Relaxed structures from a DFT study of these cases:
- (cyclopentadienyl)tris(dimethylamido)hafnium adsorbed on a full inhibitor layer of benzotriazole (bound by benzotriazole + OH* → C6H4N3* + H2O; 2.1 per nm²) on amorphous SiO2 with 4.1 OH per nm²
- the reaction O-H* + HfCp(NMe2)3 → O-Hf(C5H5)(NMe2)2* + HNMe2 (HfCp(NMe2)3 = (cyclopentadienyl)tris(dimethylamido)hafnium) at a full inhibitor layer of benzotriazole (bound by benzotriazole + OH* → C6H4N3* + H2O; 2.1 per nm²) on amorphous SiO2 with 4.1 OH per nm²
- the reaction [C6H4N3]* + HfCp(NMe2)3 → NMe2* + [C6H4N3]Hf(C5H5)(NMe2)2 (HfCp(NMe2)3 = (cyclopentadienyl)tris(dimethylamido)hafnium) at a full inhibitor layer of benzotriazole (bound by benzotriazole + OH* → C6H4N3* + H2O; 2.1 per nm²) on amorphous SiO2 with 4.1 OH per nm²
- (cyclopentadienyl)tris(dimethylamido)hafnium adsorbed on a full inhibitor layer of benzotriazole (bound by benzotriazole + OH* → C6H4N3* + H2O; 2.1 per nm²), less one molecule per cell, on amorphous SiO2 with 4.1 OH per nm²
- the reaction O-H* + HfCp(NMe2)3 → O-Hf(C5H5)(NMe2)2* + HNMe2 (HfCp(NMe2)3 = (cyclopentadienyl)tris(dimethylamido)hafnium) at a full inhibitor layer of benzotriazole (bound by benzotriazole + OH* → C6H4N3* + H2O; 2.1 per nm²), less one molecule per cell, on amorphous SiO2 with 4.1 OH per nm²
- the reaction [C6H4N3]* + HfCp(NMe2)3 → NMe2* + [C6H4N3]Hf(C5H5)(NMe2)2 (HfCp(NMe2)3 = (cyclopentadienyl)tris(dimethylamido)hafnium) at a full inhibitor layer of benzotriazole (bound by benzotriazole + OH* → C6H4N3* + H2O; 2.1 per nm²), less one molecule per cell, on amorphous SiO2 with 4.1 OH per nm²

They can include metastable forms and reference structures, such as a clean host or a free molecule. Learned potentials proposed many of the starting structures, and made any amorphous part.

A slab (C8H20N4O58Si29), relaxed in r2SCAN+rVV10 with the first 34 atoms held:
119
Lattice="12.0481 0 0 -0.1842 12.0409 0 0 0 30" pbc="T T F"
H 6.495 8.504 6
H 1.397 2.37 6.221
H 5.891 4.253 6.189
H 11.44 11.547 6.235
O 0.269 11.591 6.618
O 0.771 2.226 6.933
O 8.161 3.645 7.092
H 10.633 4.226 7.212
Si 6.606 3.958 7.436
Si 6.571 8.685 7.449
Si 0.771 0.764 7.654
O 7.192 10.182 7.744
H 2.94 4.14 7.884
Si 9.444 3.98 8.027
O 5.941 2.668 8.148
O 7.549 7.546 8.092
O 5.076 8.57 8.086
O 2.237 0.405 8.21
O 6.488 5.182 8.481
O 9.145 0.083 8.704
O 11.695 0.874 8.784
O 9.067 5.368 8.81
O 3.884 10.753 8.875
O 9.703 2.679 8.951
Si 7.654 6.183 8.968
Si 7.948 10.878 9.001
Si 3.326 0.06 9.346
Si 10.2 1.178 9.301
Si 4.285 9.267 9.312
O 8.806 9.659 9.647
O 2.968 8.441 9.835
O 6.863 11.426 10.101
O 5.329 9.28 10.562
O 2.308 11.819 10.685
Si 2.999 4.297 9.334
O 2.991 5.891 9.476
O 4.472 1.164 9.661
Si 5.361 2.518 9.671
O 4.371 3.746 9.986
O 1.787 3.601 10.162
O 7.292 6.47 10.514
Si 2.847 7.026 10.586
O 6.511 2.637 10.832
O 10.322 1.074 10.903
Si 9.227 9.49 11.206
O 1.413 6.804 11.316
O 10.717 10.003 11.468
O 11.72 3.238 11.58
O 4.142 7.03 11.578
Si 1.287 3.312 11.68
O 9.019 7.974 11.708
Si 7.103 11.453 11.715
O 9.035 3.154 11.795
Si 10.443 2.317 11.943
Si 7.657 7.131 11.929
Si 4.958 8.409 11.916
Si 7.593 2.421 12.027
Si 2.016 0.298 12.135
O 7.893 0.848 12.085
O 8.22 10.373 12.088
O 1.971 1.93 12.22
O 0.339 11.81 12.357
O 6.404 7.994 12.518
O 1.672 4.576 12.656
O 5.878 11.193 12.736
Si 1.175 6.128 12.779
O 3.941 9.246 12.847
Si 11.447 10.583 12.79
O 7.98 6 13.03
O 0.275 9.321 13.304
O 2.771 11.643 13.261
O 10.675 1.778 13.429
O 11.711 6.166 13.392
O 7.193 2.794 13.568
O 1.962 7.17 13.763
Si 3.36 10.29 13.942
O 10.418 11.201 13.884
H 8.739 3.803 14.208
Si 1.17 8.479 14.361
Si 5.975 11.21 14.394
Si 10.303 0.635 14.543
Si 8.547 5.94 14.527
O 9.121 4.461 14.809
O 6.212 0.704 14.852
O 8.761 0.975 14.89
Si 7.373 1.809 14.908
Si 11.293 6.573 14.938
O 9.712 6.984 14.884
O 2.267 9.534 14.883
O 4.552 10.672 14.937
O 7.188 10.345 14.981
H 7.091 9.395 15.173
O 0.123 7.853 15.434
H 0.409 11.358 15.453
N 7.162 6.289 15.591
N 6.661 7.506 15.817
H 11.028 4.595 15.872
N 6.374 5.27 15.942
N 11.217 0.777 15.951
H 1.291 0.868 15.95
O 11.584 5.375 15.98
C 0.468 0.161 16.129
H 6.948 3.626 16.141
O 7.267 2.697 16.228
C 5.276 5.853 16.449
C 5.46 7.261 16.383
H 9.975 2.279 16.749
H 11.721 2.637 16.833
H 4.606 9.21 16.835
C 10.963 1.843 16.905
C 4.473 8.139 16.867
H 3.965 4.209 16.993
C 4.097 5.282 16.958
H 0.387 11.82 17.151
C 3.131 6.157 17.387
C 3.325 7.564 17.352
H 2.528 8.202 17.713
H 2.19 5.774 17.761
H 10.995 1.452 17.928

A molecule (C15H21HfN5), relaxed in r2SCAN+rVV10:
42
C15H21HfN5
C 3.102 -2.037 -3.332
C 2.524 -3.323 -3.428
C 1.382 -3.66 -2.733
C 0.814 -2.67 -1.924
N -0.299 -2.704 -1.129
N -0.373 -1.522 -0.596
N 0.616 -0.681 -0.977
C 1.396 -1.381 -1.831
C 2.556 -1.049 -2.54
H 4 -1.827 -3.9
H 2.998 -4.059 -4.066
H 0.938 -4.644 -2.803
H 3.001 -0.065 -2.468
Hf -0.699 0.49 0.372
C -2.128 1.075 -1.638
C -2.932 0.347 -0.725
C -3.091 1.129 0.441
C -2.366 2.331 0.259
C -1.782 2.299 -1.034
H -1.809 0.732 -2.611
H -3.331 -0.643 -0.887
H -3.643 0.848 1.325
H -2.283 3.131 0.978
H -1.158 3.065 -1.468
C -0.57 0.236 3.49
N -0.899 -0.361 2.212
C -1.685 -1.566 2.401
H -1.475 0.485 4.067
H 0.022 -0.453 4.109
H 0.003 1.153 3.351
H -2.624 -1.358 2.937
H -1.934 -2.029 1.445
H -1.133 -2.31 2.992
C 0.825 3.33 0.819
N 0.682 1.894 0.866
C 1.929 1.282 1.305
H 1.096 3.733 1.805
H 1.619 3.634 0.121
H -0.1 3.81 0.506
H 1.833 0.194 1.38
H 2.223 1.65 2.298
H 2.753 1.497 0.611
